Hexagonal La2Ni3Si from first principles

This crystal was modelled from La2Ni3Ge (P-6m2; itself a constructed crystal) by replacing Ge by Si.

How was it computed?
Our DFT code relaxed the cell in r2SCAN, with our DFT code's soft PAW datasets, plane waves to 500 eV, Gaussian smearing of 0.1 eV. A copy was also relaxed with PBEsol (our DFT code).

Computing times, on virtual CPUs of a shared AMD EPYC server
Method | k-points | One run
r2SCAN (our DFT code) | 10×10×4 | 46 s on 1 CPU
PBEsol (our DFT code) | 10×10×4 | 29 s on 1 CPU
r2SCAN+SOC (our DFT code) | 10×10×4 | 1.9 min on 1 CPU
r2SCAN-L (VASP) | 10×10×4 | not given
HSE06 (our DFT code) | 8×8×3 | 84 s on 2 CPUs
HISS (our DFT code) | 8×8×3 | 83 s on 2 CPUs
One run is the wall time to compute the 6-atom cell from scratch, at fixed geometry with those k-points, plus any analysis of its bands, orbitals and charges, which differs between methods.

The properties listed below are for a state with no moment on Ni. The plasma energy is the unscreened one, from the bands' slopes on the Fermi surface, which was sampled on a fine grid of its own, and not on the k-mesh. It is not the plasmon's energy, which is shifted by transitions between bands. Among metals that have been measured, Drude fits to optical data mostly come within 10% of such values for simple and noble metals. They are up to about 40% lower for transition metals and their compounds, and lower still for strongly correlated ones. The mean over directions is a root mean square. The resistivity is only the part that phonons cause in a perfect, ordered crystal, by the Boltzmann equation with harmonic phonons and no thermal expansion. In tests, half of 74 compounds measured 1.1 to 2 times r2SCAN's value, or 1.2 to 2.1 times PBEsol's, in part from their defects. A quarter measured more, carbides often several times as much, and a few about a third less than was computed. The mean over directions is the inverse of the mean conductivity, and is near a polycrystal's value.

Where are the atoms?
The crystal is hexagonal (P-6m2). Its primitive cell in fractional coordinates:
a, b, c = 4.068, 4.068, 8.269 Å; α, β, γ = 90°, 90°, 120°
Ni 0.3333 0.6667 0
Ni 0.3333 0.6667 0.5
Ni 0.6667 0.3333 0
Si 0.6667 0.3333 0.5
La 0 0 0.2457
La 0 0 0.7543

What does the calculation predict?
Property | Method and value
Formation energy (eV/atom) | r2SCAN gives −0.492, PBEsol gives −0.494
Volume per atom (Å³) | r2SCAN gives 19.75, PBEsol gives 19.09
Resistivity from phonons at 300 K (mean over directions), in μΩ cm | r2SCAN gives 39.2, PBEsol gives 38.9
Drude plasma energy (mean over directions), in eV | r2SCAN gives 2.90, PBEsol gives 2.93

It has no band gap in r2SCAN. It has none in HSE06 or HISS either.

What is known of its stability?
At 0 K, r2SCAN finds no imaginary vibration in a supercell of 192 atoms.